Relaxed point defects in Zr5C3N2 (R-3m)

Each is one defect in a periodic cell, named by the atoms that it adds and removes. Nearby atoms may have rearranged, and its site needn't be the most stable one. Unless it was free, the lattice is the bulk crystal's, which may come from another functional.

One interstitial H atom (C21HN14Zr35), relaxed in r2SCAN with the lattice free:
71
Lattice="-8.2453 -2.8656 0.0032 6.589 -5.7103 -0.005 24.7173 -4.7372 13.4882" pbc="T T T"
Zr 3.303 -5.721 -0.004
H -0.881 -1.399 0.991
C -0.003 -7.621 1.387
C 3.296 -7.622 1.394
C -1.654 -4.77 1.388
C 1.639 -4.757 1.39
C 4.942 -4.765 1.394
C 0.036 -1.928 1.408
C 3.288 -1.902 1.387
Zr 1.633 -6.668 2.673
Zr 8.258 -6.644 2.687
Zr -3.301 -3.814 2.681
Zr -0.013 -3.841 2.69
Zr 3.283 -3.797 2.677
Zr 6.584 -3.807 2.676
Zr 4.885 -6.633 2.758
N 8.227 -8.562 4.041
N 9.879 -5.706 4.047
N 8.236 -2.848 4.047
N 4.933 -8.572 4.053
N 3.297 -5.716 4.053
N 6.582 -5.709 4.054
N 4.94 -2.853 4.052
Zr 6.586 -7.617 5.421
Zr 9.881 -7.615 5.417
Zr 13.176 -7.606 5.416
Zr 16.481 -7.608 5.412
Zr 4.942 -4.75 5.433
Zr 8.232 -4.753 5.417
Zr 11.524 -4.76 5.428
C 9.878 -9.517 6.74
C 13.178 -9.515 6.739
C 8.234 -6.662 6.741
C 11.531 -6.659 6.741
C 14.826 -6.655 6.738
C 9.884 -3.8 6.744
C 13.183 -3.798 6.742
Zr 11.529 -8.561 8.06
Zr 14.828 -8.563 8.055
Zr 18.122 -8.557 8.057
Zr 6.586 -5.711 8.067
Zr 9.882 -5.707 8.061
Zr 13.181 -5.703 8.064
Zr 16.478 -5.704 8.056
N 14.824 -10.464 9.424
N 18.121 -10.467 9.423
N 13.182 -7.611 9.432
N 16.477 -7.606 9.425
N 19.774 -7.605 9.429
N 14.829 -4.752 9.426
N 18.127 -4.745 9.428
Zr 16.473 -9.512 10.798
Zr 19.77 -9.51 10.798
Zr 23.067 -9.516 10.785
Zr 26.367 -9.502 10.796
Zr 14.826 -6.655 10.797
Zr 18.136 -6.648 10.79
Zr 21.422 -6.646 10.795
C 19.767 -11.415 12.084
C 23.072 -11.412 12.079
C 18.124 -8.552 12.084
C 21.422 -8.563 12.082
C 24.715 -8.553 12.081
C 19.78 -5.697 12.085
C 23.075 -5.699 12.084
Zr 23.029 -7.659 13.44
Zr 16.509 -7.544 13.442
Zr 21.41 -10.467 13.485
Zr 24.721 -10.453 13.476
Zr 19.773 -7.6 13.483
Zr 26.376 -7.604 13.465

One interstitial Cu atom (C21CuN14Zr35), relaxed in r2SCAN with the lattice free:
71
Lattice="-8.2862 -2.8704 0 14.9151 -2.8704 0 24.8585 -4.784 13.5528" pbc="T T T"
Zr -5.019 -2.878 0.015
Zr 4.973 -2.873 0.034
Zr 11.632 -2.913 0.015
Zr 8.308 -2.828 0.015
Zr 6.637 -5.487 0.108
Zr -1.881 -2.996 0.108
Zr 1.878 -3.007 0.108
C 4.98 -4.779 1.449
C 8.29 -4.756 1.437
C 11.575 -4.8 1.437
C 0.002 -1.916 1.394
C 3.32 -1.925 1.449
C 6.621 -1.915 1.449
C 9.971 -1.933 1.437
Zr -0.003 -3.823 2.711
Zr 9.945 -3.83 2.721
Zr 13.268 -3.829 2.711
Zr 16.57 -3.837 2.711
Zr 3.342 -3.856 2.754
Zr 6.641 -3.794 2.754
Zr 19.853 -3.839 2.754
N 9.941 -5.748 4.095
N 13.268 -5.736 4.089
N 16.563 -5.74 4.089
N 4.973 -2.873 4.096
N 8.286 -2.868 4.095
N 11.608 -2.874 4.095
N 14.919 -2.884 4.089
Zr 8.289 -4.79 5.444
Zr 11.605 -4.784 5.444
Zr 24.857 -4.786 5.444
Zr 4.982 -4.787 5.463
Zr 14.917 -4.787 5.467
Zr 18.227 -4.794 5.463
Zr 21.542 -4.779 5.463
C 14.92 -6.695 6.77
C 18.234 -6.695 6.776
C 21.54 -6.701 6.776
C 9.945 -3.83 6.759
C 13.263 -3.836 6.77
C 16.568 -3.83 6.77
C 19.892 -3.835 6.776
Zr 9.944 -5.777 8.059
Zr 16.57 -5.755 8.115
Zr 6.642 -5.741 8.115
Zr 13.252 -5.734 8.115
Zr 19.889 -5.743 8.113
Zr 23.175 -5.726 8.059
Zr 26.547 -5.728 8.059
N 23.19 -7.659 9.443
N 26.525 -7.667 9.443
N 16.579 -7.645 9.443
N 19.884 -7.658 9.48
N 14.917 -4.787 9.477
N 18.232 -4.782 9.48
N 21.549 -4.79 9.48
Zr 24.86 -6.7 10.491
Zr 14.916 -6.699 10.866
Zr 18.237 -6.688 10.872
Zr 21.533 -6.701 10.872
Zr 28.176 -6.701 10.866
Zr 31.488 -6.701 10.866
Zr 34.811 -6.711 10.872
C 24.865 -8.628 12.133
C 23.188 -5.741 12.133
C 26.527 -5.732 12.133
C 28.2 -8.637 12.156
C 31.496 -8.58 12.156
C 29.799 -5.754 12.156
C 19.889 -5.743 12.166
Cu 24.86 -6.7 12.814

One interstitial O atom (C21N14OZr35), relaxed in r2SCAN with the lattice free:
71
Lattice="-8.2737 -2.8661 0 14.8926 -2.8661 0 24.821 -4.7768 13.5418" pbc="T T T"
C 0.008 -1.917 1.116
C 4.976 -4.79 1.392
C 8.291 -4.788 1.389
C 11.591 -4.772 1.389
C 3.309 -1.917 1.392
C 6.631 -1.91 1.392
C 9.927 -1.922 1.389
Zr 0.014 -3.841 2.672
Zr 3.323 -3.826 2.689
Zr 6.623 -3.824 2.689
Zr 9.936 -3.828 2.675
Zr 13.231 -3.827 2.672
Zr 16.563 -3.816 2.672
Zr 4.97 -0.967 2.689
O 14.9 -4.783 3.42
N 9.899 -5.741 4.049
N 11.612 -2.904 4.049
N 8.298 -2.839 4.049
N 4.972 -2.872 4.08
N 12.978 -5.882 4.165
N 16.813 -5.898 4.165
N 6.636 -5.435 4.165
Zr 16.575 -7.643 5.438
Zr 5.003 -4.777 5.447
Zr 8.267 -4.769 5.438
Zr 11.586 -4.803 5.438
Zr 18.2 -4.813 5.447
Zr 21.498 -4.759 5.447
Zr 14.9 -4.783 5.478
C 14.904 -6.683 6.776
C 18.222 -6.7 6.795
C 21.519 -6.68 6.795
C 9.936 -3.828 6.785
C 13.253 -3.836 6.776
C 16.544 -3.83 6.776
C 19.853 -3.835 6.795
Zr 9.935 -5.744 8.102
Zr 13.241 -5.736 8.112
Zr 16.556 -5.744 8.112
Zr 19.865 -5.738 8.109
Zr 23.17 -5.734 8.102
Zr 26.489 -5.737 8.102
Zr 14.905 -2.869 8.112
N 26.484 -7.651 9.463
N 19.863 -7.646 9.463
N 23.172 -7.649 9.463
N 14.9 -4.783 9.473
N 18.213 -4.783 9.463
N 21.518 -4.786 9.463
N 24.83 -4.781 9.463
Zr 14.908 -6.691 10.844
Zr 18.214 -6.696 10.846
Zr 21.519 -6.689 10.846
Zr 24.829 -6.694 10.815
Zr 28.137 -6.701 10.844
Zr 31.442 -6.688 10.844
Zr 34.753 -6.696 10.846
C 24.827 -8.614 12.107
C 28.145 -8.605 12.124
C 31.445 -8.598 12.124
C 19.865 -5.738 12.137
C 23.166 -5.732 12.107
C 26.493 -5.735 12.107
C 29.789 -5.744 12.124
Zr 33.104 -7.651 13.522
Zr 19.866 -7.647 13.522
Zr 23.183 -7.639 13.517
Zr 26.47 -7.646 13.517
Zr 29.793 -7.649 13.529
Zr 36.409 -7.649 13.522
Zr 24.833 -4.796 13.517

One interstitial Zn atom (C21N14ZnZr35), relaxed in r2SCAN with the lattice free:
71
Lattice="-8.2919 -2.8724 0 14.9254 -2.8724 0 24.8757 -4.7873 13.5563" pbc="T T T"
Zr -5.026 -2.88 0.02
Zr 4.977 -2.875 0.033
Zr 11.641 -2.918 0.02
Zr 8.316 -2.827 0.02
Zr 6.643 -5.459 0.127
Zr -1.91 -3.013 0.127
Zr 1.906 -3.026 0.127
C 8.295 -4.756 1.44
C 11.58 -4.806 1.44
C 0.002 -1.918 1.384
C 9.981 -1.936 1.44
C 4.984 -4.783 1.455
C 3.321 -1.927 1.455
C 6.626 -1.915 1.455
Zr -0.002 -3.829 2.715
Zr 9.952 -3.833 2.729
Zr 13.273 -3.831 2.715
Zr 16.585 -3.837 2.715
Zr 3.349 -3.862 2.76
Zr 6.646 -3.792 2.76
Zr 19.862 -3.844 2.76
N 9.95 -5.754 4.098
N 13.28 -5.738 4.088
N 16.572 -5.743 4.088
N 4.977 -2.875 4.101
N 8.289 -2.87 4.098
N 11.617 -2.874 4.098
N 14.93 -2.889 4.088
Zr 8.295 -4.791 5.444
Zr 11.611 -4.788 5.444
Zr 24.876 -4.79 5.444
Zr 4.984 -4.794 5.465
Zr 14.927 -4.79 5.474
Zr 18.237 -4.795 5.465
Zr 21.56 -4.782 5.465
C 14.93 -6.698 6.768
C 18.248 -6.696 6.777
C 21.551 -6.706 6.777
C 9.952 -3.833 6.756
C 13.274 -3.839 6.768
C 16.578 -3.834 6.768
C 19.908 -3.84 6.777
Zr 9.95 -5.784 8.053
Zr 16.581 -5.761 8.118
Zr 6.649 -5.745 8.118
Zr 13.259 -5.737 8.118
Zr 19.902 -5.747 8.115
Zr 23.188 -5.727 8.053
Zr 26.569 -5.731 8.053
N 23.199 -7.668 9.442
N 26.551 -7.677 9.442
N 16.59 -7.642 9.442
N 19.896 -7.662 9.485
N 14.927 -4.79 9.482
N 18.247 -4.784 9.485
N 21.564 -4.796 9.485
Zr 24.877 -6.705 10.424
Zr 14.929 -6.7 10.866
Zr 18.246 -6.685 10.873
Zr 21.543 -6.713 10.873
Zr 28.197 -6.709 10.866
Zr 31.505 -6.706 10.866
Zr 34.844 -6.716 10.873
C 24.883 -8.629 12.135
C 23.209 -5.748 12.135
C 26.54 -5.738 12.135
C 28.224 -8.649 12.161
C 31.521 -8.579 12.161
C 29.812 -5.759 12.161
C 19.902 -5.747 12.171
Zn 24.877 -6.705 12.801

One interstitial B atom (BC21N14Zr35), relaxed in r2SCAN with the lattice free:
71
Lattice="-8.2346 -2.8525 0 14.8222 -2.8525 0 24.7037 -4.7543 13.6032" pbc="T T T"
Zr -1.644 -2.856 0.025
Zr 8.249 -2.86 0.007
Zr 11.551 -2.853 0.025
Zr 0.016 -0.018 0.025
Zr 1.594 -2.894 0.09
Zr 5.018 -2.901 0.09
Zr -4.923 -2.785 0.09
C 4.977 -4.773 1.413
C 8.249 -4.758 1.426
C 11.54 -4.737 1.413
C -0.007 -1.923 1.413
C 6.604 -1.911 1.426
C 9.892 -1.911 1.426
C 3.308 -1.909 1.495
Zr -0.002 -3.816 2.72
Zr 3.311 -3.811 2.718
Zr 6.614 -3.822 2.72
Zr 9.899 -3.795 2.72
Zr 13.189 -3.811 2.712
Zr 16.482 -3.814 2.718
Zr 4.953 -0.956 2.718
N 9.895 -5.71 4.096
N 13.189 -5.715 4.094
N 16.481 -5.714 4.096
N 4.957 -2.861 4.096
N 8.249 -2.86 4.09
N 11.54 -2.859 4.094
N 14.838 -2.859 4.094
Zr 4.96 -4.76 5.445
Zr 11.538 -4.758 5.445
Zr 14.835 -4.767 5.445
Zr 8.252 -4.761 5.462
Zr 18.13 -4.762 5.48
Zr 21.423 -4.765 5.462
Zr 24.715 -4.759 5.462
C 14.845 -6.67 6.782
C 18.132 -6.655 6.773
C 21.425 -6.653 6.782
C 9.885 -3.815 6.782
C 13.189 -3.811 6.762
C 16.49 -3.817 6.773
C 19.769 -3.814 6.773
Zr 13.186 -5.756 8.057
Zr 6.64 -5.694 8.057
Zr 9.902 -5.707 8.138
Zr 16.475 -5.709 8.138
Zr 19.778 -5.721 8.138
Zr 23.071 -5.713 8.139
Zr 26.329 -5.688 8.057
N 19.778 -7.56 9.435
N 26.317 -7.64 9.435
N 14.883 -4.79 9.435
N 23.068 -7.618 9.517
N 18.13 -4.762 9.532
N 21.422 -4.757 9.517
N 24.723 -4.762 9.517
Zr 28.011 -6.663 10.369
Zr 14.859 -6.669 10.904
Zr 18.142 -6.656 10.901
Zr 24.701 -6.68 10.904
Zr 31.306 -6.678 10.901
Zr 34.586 -6.657 10.901
Zr 21.418 -6.641 10.904
C 24.692 -8.568 12.205
C 31.321 -8.586 12.205
C 28.011 -8.33 12.177
C 26.569 -5.829 12.177
C 29.455 -5.831 12.177
C 19.787 -5.689 12.205
C 23.071 -5.713 12.205
B 28.011 -6.663 12.46

One interstitial F atom (C21FN14Zr35), relaxed in r2SCAN with the lattice free:
71
Lattice="-8.2724 -2.8656 0 14.8902 -2.8656 0 24.8171 -4.776 13.5506" pbc="T T T"
C 1.649 -4.773 1.372
C 4.964 -4.789 1.384
C 8.284 -4.772 1.372
C 11.596 -4.774 1.384
C -0.005 -1.904 1.384
C 3.312 -1.912 1.385
C 6.622 -1.922 1.372
Zr 13.239 -3.822 2.569
Zr -0.032 -3.83 2.676
Zr 3.29 -3.83 2.681
Zr 6.646 -3.849 2.676
Zr 9.941 -3.787 2.676
Zr 16.553 -3.799 2.681
Zr 4.984 -0.972 2.681
N 13.23 -6 3.989
N 6.857 -5.606 3.989
N 11.357 -2.726 3.989
N 9.961 -5.724 4.099
N 16.526 -5.71 4.099
N 4.959 -2.897 4.099
N 8.276 -2.867 4.063
F 13.239 -3.822 4.691
Zr 8.27 -4.778 5.431
Zr 21.514 -4.772 5.431
Zr 24.824 -4.782 5.431
Zr 11.521 -4.822 5.482
Zr 14.964 -4.81 5.482
Zr 18.203 -4.777 5.455
Zr 4.96 -4.7 5.482
C 11.574 -6.673 6.782
C 14.898 -6.681 6.779
C 18.221 -6.686 6.782
C 21.503 -6.688 6.779
C 9.934 -3.829 6.779
C 16.541 -3.839 6.782
C 13.239 -3.822 7
Zr 9.923 -5.74 8.122
Zr 13.232 -5.722 8.124
Zr 16.558 -5.736 8.122
Zr 19.855 -5.723 8.122
Zr 23.166 -5.733 8.107
Zr 26.487 -5.732 8.124
Zr 14.888 -2.878 8.124
N 19.859 -7.632 9.496
N 23.163 -7.637 9.478
N 26.464 -7.647 9.496
N 14.902 -4.785 9.496
N 18.203 -4.777 9.481
N 21.518 -4.778 9.478
N 24.817 -4.783 9.478
Zr 26.468 -9.548 10.858
Zr 14.89 -6.689 10.858
Zr 18.211 -6.684 10.858
Zr 21.514 -6.691 10.858
Zr 24.822 -6.684 10.858
Zr 28.129 -6.688 10.871
Zr 31.437 -6.696 10.858
C 24.822 -8.596 12.14
C 28.128 -8.6 12.145
C 31.435 -8.598 12.14
C 19.858 -5.735 12.14
C 23.166 -5.733 12.135
C 26.475 -5.73 12.145
C 29.786 -5.733 12.145
Zr 23.162 -7.651 13.52
Zr 16.556 -7.642 13.52
Zr 19.858 -7.641 13.541
Zr 26.473 -7.643 13.541
Zr 29.785 -7.645 13.541
Zr 33.093 -7.643 13.541
Zr 36.397 -7.636 13.52
